Relaxed crystal structures

CoPt2O6 (P42/mnm), relaxed in r2SCAN+U:
{"group": "P4_2/mnm", "cell": {"a": 4.504, "c": 9.364}, "sites": [["Co", "2a", 0, 0, 0], ["Pt", "4e", 0, 0, 0.3321], ["O", "4f", 0.3061, 0.3061, 0], ["O", "8j", 0.3082, 0.3082, 0.3354]]}

Pt2TiO6 (P42/mnm), no spin, relaxed in r2SCAN+U:
{"group": "P4_2/mnm", "cell": {"a": 4.568, "c": 9.285}, "sites": [["Pt", "4e", 0, 0, 0.332], ["Ti", "2a", 0, 0, 0], ["O", "4f", 0.3061, 0.3061, 0], ["O", "8j", 0.3074, 0.3074, 0.3392]]}

CoPt3O4 (C2/c), relaxed in r2SCAN+U:
{"group": "C2/c", "cell": {"a": 8.013, "b": 8.248, "c": 5.701, "beta": 90.39}, "sites": [["Co", "4c", 0.25, 0.25, 0], ["Pt", "4e", 0, 0.5196, 0.25], ["Pt", "8f", 0.1265, 0.1242, 0.481], ["O", "4e", 0, 0.2689, 0.25], ["O", "4e", 0, 0.7682, 0.25], ["O", "8f", 0.2498, 0.0407, 0.1903]]}

Co2PtO5 (C2/c), relaxed in r2SCAN+U:
{"group": "C2/c", "cell": {"a": 10.084, "b": 5.167, "c": 6.94, "beta": 112.22}, "sites": [["Pt", "4a", 0, 0, 0], ["Co", "8f", 0.3643, -0.0076, 0.2665], ["O", "8f", 0.0794, 0.3412, 0.4495], ["O", "8f", 0.3098, 0.3462, 0.8391], ["O", "4e", 0.5, 0.3016, 0.25]]}

AcCoO3 (R-3c), no spin, relaxed in r2SCAN+U:
{"group": "R-3c", "cell": {"a": 5.477, "c": 13.376}, "sites": [["Ac", "6a", 0, 0, 0.25], ["Co", "6b", 0, 0, 0], ["O", "18e", 0.5189, 0, 0.25]]}

CoAuO2 (R-3m), no spin, relaxed in r2SCAN+U:
{"group": "R-3m", "cell": {"a": 2.891, "c": 18.217}, "sites": [["Au", "3a", 0, 0, 0], ["Co", "3b", 0, 0, 0.5], ["O", "6c", 0, 0, 0.1145]]}
